Relaxed surfaces of Ga2ZnGeN4 (Pmn21)

Miller indices refer to the conventional cell with roughly a = 6.4 Å, b = 5.5 Å, c = 5.2 Å. A slab's termination, or an adsorbate's site, needn't be the most stable one. Unless it was free, the lattice is the bulk crystal's, which may come from another functional.

A (012) slab (20 Ga, 10 Ge, 40 N and 10 Zn atoms), relaxed in r2SCAN with the first 30 atoms held:
80
Lattice="6.395 0 0 0 12.1238 0 0 0 25.3838" pbc="T T F"
N 1.695 6.61 10.603
N 4.7 6.61 10.603
Zn 0 7.724 10.785
Ge 3.197 7.687 10.809
Ga 1.595 0.833 11.182
Ga 4.8 0.833 11.182
N 1.503 11.024 11.383
N 4.892 11.024 11.383
N 0 4.19 11.657
N 3.197 4.104 11.892
Ga 1.603 5.229 11.97
Ga 4.792 5.229 11.97
Ge 0 10.5 12.346
Zn 3.197 10.459 12.36
N 3.197 8.421 12.524
N 0 8.657 12.606
N 1.695 1.657 12.947
N 4.7 1.657 12.947
Zn 0 2.771 13.129
Ge 3.197 2.734 13.152
Ga 1.595 8.004 13.525
Ga 4.8 8.004 13.525
N 1.503 6.071 13.726
N 4.892 6.071 13.726
N 0 11.361 14.001
N 3.197 11.275 14.235
Ga 1.603 0.276 14.314
Ga 4.792 0.276 14.314
Ge 0 5.547 14.69
Zn 3.197 5.506 14.703
N 0 2.032 6.85
N 3.197 1.913 7.242
Ga 1.556 2.734 7.468
Ga 4.839 2.734 7.468
Ge 0 8.24 7.685
Zn 0 0.294 7.785
N 3.197 6.193 7.76
N 0 6.485 8.047
Zn 3.197 8.013 7.994
N 1.681 11.592 8.268
N 4.714 11.592 8.268
Ge 3.197 0.47 8.412
Ga 1.631 5.762 8.759
Ga 4.764 5.762 8.759
N 1.509 3.855 9.049
N 4.886 3.855 9.049
N 0 9.135 9.35
N 3.197 9.116 9.551
Ga 1.575 10.262 9.571
Ga 4.82 10.262 9.571
Ge 0 3.313 10.009
Zn 3.197 3.255 10.012
N 3.197 1.238 10.201
N 0 1.515 10.354
N 3.197 3.493 14.88
N 0 3.696 14.966
N 1.68 8.831 15.331
N 4.715 8.831 15.331
Ge 3.197 9.865 15.442
Zn 0 9.977 15.402
Ga 1.601 3.034 15.887
Ga 4.794 3.034 15.887
N 1.503 1.112 16.093
N 4.892 1.112 16.093
N 0 6.364 16.332
Ga 1.512 7.427 16.743
Ga 4.883 7.427 16.743
Zn 3.197 0.475 16.791
N 3.197 6.5 16.816
Ge 0 0.828 17.289
N 3.197 10.578 17.308
N 0 11.035 17.31
N 1.69 3.924 17.618
N 4.705 3.924 17.618
Zn 0 4.763 17.625
Ge 3.197 4.815 17.572
Ga 1.469 10.049 17.916
Ga 4.926 10.049 17.916
N 0.725 8.365 18.296
N 5.67 8.365 18.296

A (101) slab (24 Ga, 12 Ge, 48 N and 12 Zn atoms), relaxed in r2SCAN with the first 36 atoms held:
96
Lattice="8.2333 0 0 0 10.9587 0 0 0 26.0236" pbc="T T F"
Zn 6.603 1.84 10.998
Zn 2.486 3.639 10.998
Zn 6.603 7.32 10.998
Zn 2.486 9.119 10.998
N 0.09 0.911 11.567
N 4.206 4.568 11.567
N 0.09 6.391 11.567
N 4.206 10.047 11.567
Ga 3.729 0.921 12.01
Ga 7.845 4.558 12.01
Ga 3.729 6.401 12.01
Ga 7.845 10.037 12.01
N 5.315 1.905 12.586
N 1.198 3.574 12.586
N 5.315 7.384 12.586
N 1.198 9.054 12.586
Ge 0.849 1.797 13.016
Ge 4.966 3.682 13.016
Ge 0.849 7.277 13.016
Ge 4.966 9.161 13.016
N 2.424 0.911 13.46
N 6.54 4.568 13.46
N 2.424 6.391 13.46
N 6.54 10.047 13.46
Ga 6.206 0.921 14.019
Ga 2.089 4.558 14.019
Ga 6.206 6.401 14.019
Ga 2.089 10.037 14.019
N 7.909 1.727 14.464
N 3.792 3.752 14.464
N 7.909 7.206 14.464
N 3.792 9.232 14.464
Zn 3.336 1.84 15.026
Zn 7.453 3.639 15.026
Zn 3.336 7.32 15.026
Zn 7.453 9.119 15.026
Zn 1.265 0.722 7.269
Zn 5.382 4.757 7.269
N 3.826 6.073 7.438
N 7.943 10.365 7.438
N 3.191 0.813 7.496
N 7.308 4.666 7.496
Ga 6.989 0.764 8.223
Ga 2.872 4.715 8.223
Ga 7.26 6.378 8.233
Ga 3.143 10.06 8.233
N 0.446 7.483 8.535
N 4.563 8.955 8.535
N 0.24 1.949 8.551
N 4.357 3.53 8.551
Ge 3.985 1.757 8.877
Ge 8.102 3.722 8.877
Ge 4.193 7.2 8.874
Ge 0.077 9.239 8.874
N 5.566 0.88 9.413
N 1.45 4.599 9.413
N 5.765 6.377 9.482
N 1.649 10.061 9.482
Ga 1.239 0.955 10.028
Ga 5.356 4.524 10.028
Ga 1.253 6.487 9.994
Ga 5.369 9.951 9.994
N 2.926 1.752 10.441
N 7.043 3.727 10.441
N 2.993 7.175 10.382
N 7.11 9.263 10.382
N 5.063 0.94 15.581
N 0.946 4.54 15.581
N 5.04 6.379 15.585
N 0.924 10.059 15.585
Ga 0.458 6.341 15.992
Ga 4.575 10.097 15.992
Ga 0.5 0.983 16.063
Ga 4.617 4.496 16.063
N 2.057 1.987 16.678
N 6.174 3.493 16.678
N 1.998 7.361 16.663
N 6.115 9.077 16.663
Ge 5.746 7.278 17.06
Ge 1.63 9.161 17.06
Ge 5.858 1.683 17.194
Ge 1.741 3.796 17.194
N 7.28 6.33 17.414
N 3.163 10.108 17.414
N 7.476 0.901 17.451
N 3.359 4.579 17.451
Ga 3.188 1.039 17.848
Ga 7.305 4.441 17.848
Ga 3.149 6.346 17.871
Ga 7.266 10.092 17.871
N 4.611 7.319 18.526
N 0.494 9.119 18.526
N 4.836 1.156 18.598
N 0.719 4.323 18.598
Zn 0.148 7.267 18.641
Zn 4.265 9.171 18.641

A (012) slab (20 Ga, 10 Ge, 40 N and 10 Zn atoms), relaxed in r2SCAN with the first 32 atoms held:
80
Lattice="6.395 0 0 0 12.1238 0 0 0 25.2822" pbc="T T F"
Ga 1.595 8.004 10.493
Ga 4.8 8.004 10.493
N 1.503 6.071 10.694
N 4.892 6.071 10.694
N 0 11.361 10.969
N 3.197 11.275 11.203
Ga 1.603 0.276 11.281
Ga 4.792 0.276 11.281
Ge 0 5.547 11.657
Zn 3.197 5.506 11.671
N 3.197 3.468 11.835
N 0 3.704 11.917
N 1.695 8.828 12.258
N 4.7 8.828 12.258
Zn 0 9.942 12.44
Ge 3.197 9.905 12.464
Ga 1.595 3.051 12.837
Ga 4.8 3.051 12.837
N 1.503 1.118 13.038
N 4.892 1.118 13.038
N 0 6.408 13.312
N 3.197 6.322 13.547
Ga 1.603 7.447 13.625
Ga 4.792 7.447 13.625
Ge 0 0.594 14.001
Zn 3.197 0.553 14.014
N 3.197 10.639 14.179
N 0 10.875 14.261
N 1.695 3.875 14.602
N 4.7 3.875 14.602
Zn 0 4.989 14.784
Ge 3.197 4.952 14.807
Ge 0 3.253 6.945
N 3.197 1.243 7.065
Zn 3.197 3.037 7.328
N 0 1.526 7.381
N 1.659 6.645 7.563
N 4.736 6.645 7.563
Zn 0 7.562 7.906
Ga 1.63 0.725 8.016
Ga 4.765 0.725 8.016
Ge 3.197 7.409 7.976
N 1.522 11.026 8.442
N 4.873 11.026 8.442
N 0 4.167 8.633
N 3.197 4.156 8.865
Ga 1.568 5.251 8.894
Ga 4.827 5.251 8.894
Zn 3.197 10.465 9.201
Ge 0 10.518 9.267
N 3.197 8.425 9.512
N 0 8.661 9.6
N 1.698 1.657 9.92
N 4.697 1.657 9.92
Zn 0 2.701 10.051
Ge 3.197 2.694 10.134
Ga 1.618 10.244 15.175
Ga 4.777 10.244 15.175
N 1.531 8.286 15.408
N 4.864 8.286 15.408
N 0 1.4 15.647
N 3.197 1.445 16.008
Ga 1.558 2.451 15.996
Ga 4.837 2.451 15.996
Ge 0 7.851 16.365
Zn 3.197 7.713 16.478
N 3.197 5.588 16.645
N 0 6.03 16.639
Zn 0 11.984 16.899
N 1.716 11.096 16.982
N 4.678 11.096 16.982
Ga 1.487 5.064 17.282
Ga 4.908 5.064 17.282
Ge 3.197 0.149 17.484
N 0.718 3.378 17.568
N 5.677 3.378 17.568
N 0 8.704 17.994
Ga 1.679 9.515 18.062
Ga 4.716 9.515 18.062
N 3.197 8.536 18.34

A (210) slab (16 Ga, 8 Ge, 32 N and 8 Zn atoms), relaxed in r2SCAN:
64
Lattice="5.1858 0 0 0 12.6881 0 0 0 23.31" pbc="T T F"
N 1.948 0.081 6.931
N 1.875 9.451 7.046
N 2.006 3.258 7.108
N 1.929 6.299 7.167
Ga 0.191 0.011 7.291
Zn 0.117 3.183 7.298
Ge 0.17 9.517 7.344
Ga 0.117 6.348 7.362
Ga 2.554 1.606 7.84
N 4.496 7.988 7.83
Zn 2.59 11.154 7.762
Ge 2.547 4.746 7.941
Ga 2.565 7.923 7.899
N 4.587 11.05 7.927
N 4.5 1.533 8.044
N 4.426 4.835 8.024
N 1.844 1.501 9.76
Ge 5.177 1.557 9.819
N 1.937 4.806 9.752
N 2.035 7.985 9.838
Ga 5.184 4.72 9.865
Zn 0.006 7.931 9.905
N 1.926 11.047 9.885
Ga 5.18 11.109 9.871
Ga 2.557 -0.001 10.705
N 4.506 0.037 10.651
Zn 2.557 3.129 10.7
N 4.601 3.084 10.707
Ga 2.574 6.333 10.719
Ge 2.57 9.533 10.716
N 4.527 6.279 10.824
N 4.441 9.577 10.774
N 1.848 6.232 12.536
N 1.934 9.53 12.486
N 2.009 0.037 12.603
Ga 5.15 3.122 12.605
Ge 5.163 6.276 12.594
Ga 5.167 9.476 12.591
Zn 5.15 12.68 12.61
N 1.914 3.084 12.659
Ga 2.587 4.7 13.439
N 4.519 4.762 13.425
Zn 2.599 7.878 13.405
Ga 2.591 11.089 13.444
Ge 2.584 1.564 13.491
N 4.628 7.824 13.472
N 4.437 1.62 13.55
N 4.53 11.003 13.558
N 1.907 1.588 15.266
N 1.833 10.974 15.286
N 1.994 4.759 15.383
Ga 5.158 7.886 15.41
Ge 5.14 11.063 15.369
Ga 5.147 1.515 15.47
Zn 5.183 4.656 15.548
N 1.903 7.821 15.48
Ga 2.709 9.461 15.948
Ga 2.784 3.11 16.019
Ge 2.763 6.292 15.966
Zn 2.71 12.626 16.012
N 4.521 9.51 16.143
N 4.598 12.551 16.202
N 4.468 6.358 16.264
N 4.541 3.04 16.379

A (113) slab (28 Ga, 14 Ge, 56 N and 14 Zn atoms), relaxed in r2SCAN with the first 41 atoms held:
112
Lattice="8.4213 0 0 2.2741 13.517 0 0 0 25.0043" pbc="T T F"
N 4.754 1.368 10.584
N 7.678 7.885 10.584
Ga 8.941 9.362 10.668
Zn 1.197 2.284 10.797
N 1.88 0.368 10.899
N 4.805 6.956 11.07
Ge 5.961 8.415 11.064
Ga 6.605 1.312 11.205
N 9.572 13.022 11.169
N 1.831 5.848 11.43
Ga 2.954 7.436 11.469
Ge 3.597 0.334 11.613
N 6.436 12.079 11.649
N 7.117 4.843 11.759
Zn 8.361 6.461 11.87
Ga 2.892 12.902 12.005
N 4.113 4.043 12.18
N 3.463 11.043 12.18
Ga 5.376 5.52 12.265
Zn 8.328 11.958 12.394
N 9.01 10.043 12.495
N 1.239 3.114 12.667
Ge 2.396 4.572 12.66
N 6.007 9.179 12.765
Ga 5.314 10.986 12.802
N 6.687 2.006 13.026
Ga 7.81 3.594 13.065
N 2.871 8.237 13.245
Ge 2.306 10.009 13.21
N 3.552 1 13.355
Zn 4.796 2.619 13.466
Ga 7.748 9.06 13.602
N 0.548 0.2 13.776
N 8.319 7.2 13.777
Ga 1.81 1.677 13.861
Zn 4.762 8.116 13.99
N 5.445 6.2 14.092
Ge 7.252 0.73 14.257
N 8.37 12.788 14.263
N 2.442 5.337 14.361
Ga 1.748 7.144 14.398
N 7.102 2.859 6.845
N 4.046 1.948 7.322
Zn 7.961 4.387 7.366
N 3.647 9.191 7.426
Ga 5.457 3.092 7.646
N 9.102 8.091 7.637
Ga 3.983 10.976 7.842
Zn 4.685 0.133 7.928
N 1.186 1.139 7.892
N 6.158 7.02 7.919
Zn 8.544 9.797 7.947
Ga 7.749 1.542 8.108
Ge 2.505 2.308 8.082
Ga 5.245 8.536 8.119
N 6.598 0.019 8.181
Ge 2.377 8.041 8.337
N 5.506 12.225 8.359
N 2.948 6.333 8.482
Ga 7.827 7.106 8.723
N 8.388 5.237 9.001
Zn 4.799 6.035 9.001
N 2.787 11.784 9.067
Ga 4.023 13.281 9.087
N 5.467 4.157 9.286
Ge 9.461 12.357 9.395
Ga 1.855 5.235 9.529
N 8.303 10.866 9.476
N 2.46 3.378 9.575
N 5.38 9.654 9.824
Ga 6.417 11.29 9.814
Ge 7.193 4.149 10.028
N 7.747 2.392 10.053
N 2.255 8.719 10.185
Zn 3.461 10.268 10.334
Ga 4.214 3.19 10.418
N 5.387 11.687 14.627
Ga 6.515 13.309 14.66
N 7.736 4.362 14.847
Ge 7.179 6.086 14.752
Zn 3.497 12.205 14.77
N 2.242 10.661 14.943
Ga 4.204 5.112 15.173
N 4.73 3.313 15.413
N 7.617 9.912 15.518
Ga 8.936 11.363 15.507
Zn 1.253 4.228 15.554
N 1.848 2.36 15.731
N 7.233 1.399 15.938
N 4.851 8.914 15.862
Ge 5.862 10.465 15.949
Ga 6.532 3.196 16.037
N 1.863 7.989 16.326
Ga 3.057 9.516 16.274
Zn 8.35 8.331 16.442
N 4.16 0.522 16.496
N 7.192 6.709 16.629
Ga 5.417 7.34 16.707
Ge 3.531 2.476 16.773
N 4.159 6.047 16.945
Zn 6.021 0.236 16.981
Ga 0.385 1.914 16.964
Ge 2.458 6.469 17.197
N 9.159 12.032 17.32
Ga 5.12 13.136 17.423
N 1.387 5.165 17.522
N 5.08 11.234 17.535
Ga 7.982 5.103 17.591
N 3.626 10.848 17.577
N 7.507 3.344 17.679
Ge 2.456 12.25 17.653
N 1.118 0.254 17.776
